Relaxed structures from a DFT study of gaseous SeCl(SMe); name: chloro(methanethiolato)selenium

They can include metastable forms and fragments. An ion may have rearranged or come apart. Learned potentials proposed many of the starting structures.

The neutral form of SeCl(SMe) (1 C, 1 Cl, 3 H, 1 S and 1 Se atoms, singlet), relaxed in ωB97X-D3(BJ):
7
pbc="F F F"
Se 0.177 -1.096 -1.806
Cl -1.72 -2.035 -1.291
C 0.237 0.752 0.652
S 1.053 -0.765 0.107
H 0.639 0.985 1.641
H -0.836 0.587 0.73
H 0.449 1.572 -0.032

The cation of SeCl(SMe) (1 C, 1 Cl, 3 H, 1 S and 1 Se atoms, charge +1, doublet), relaxed in ωB97X-D3(BJ):
7
pbc="F F F"
Se -1.634 0.763 0.541
Cl -2.936 -0.011 1.98
C 0.999 -0.077 -0.614
S -0.144 -0.735 0.624
H 0.516 -0.023 -1.589
H 1.389 0.889 -0.295
H 1.81 -0.806 -0.647

The anion of SeCl(SMe) (1 C, 1 Cl, 3 H, 1 S and 1 Se atoms, charge -1, doublet), relaxed in ωB97X-D3(BJ):
7
pbc="F F F"
Se 0.544 -0.907 -1.965
Cl -1.992 -1.847 -1.006
C 0.197 0.658 0.642
S 1.327 -0.599 0.01
H 0.455 0.846 1.688
H -0.819 0.268 0.566
H 0.288 1.58 0.065

The neutral form of Se(SMe) (1 C, 3 H, 1 S and 1 Se atoms, doublet), relaxed in ωB97X-D3(BJ):
6
pbc="F F F"
Se -1.968 0.72 -1.341
C 0.419 -0.256 0.363
S 0.025 1.068 -0.8
H -0.238 -0.195 1.229
H 1.457 -0.116 0.674
H 0.306 -1.222 -0.125

The cation of Se(SMe) (1 C, 3 H, 1 S and 1 Se atoms, charge +1, singlet), relaxed in ωB97X-D3(BJ):
6
pbc="F F F"
Se -1.95 1.419 -0.626
C 0.427 -0.368 0.255
S -0.165 0.64 -1.109
H -0.276 -0.358 1.084
H 1.399 0.043 0.541
H 0.566 -1.376 -0.146

The anion of Se(SMe) (1 C, 3 H, 1 S and 1 Se atoms, charge -1, singlet), relaxed in ωB97X-D3(BJ):
6
pbc="F F F"
Se -2.094 0.59 -1.268
C 0.451 -0.22 0.344
S 0.01 1.091 -0.815
H -0.184 -0.171 1.232
H 1.5 -0.092 0.635
H 0.318 -1.198 -0.127
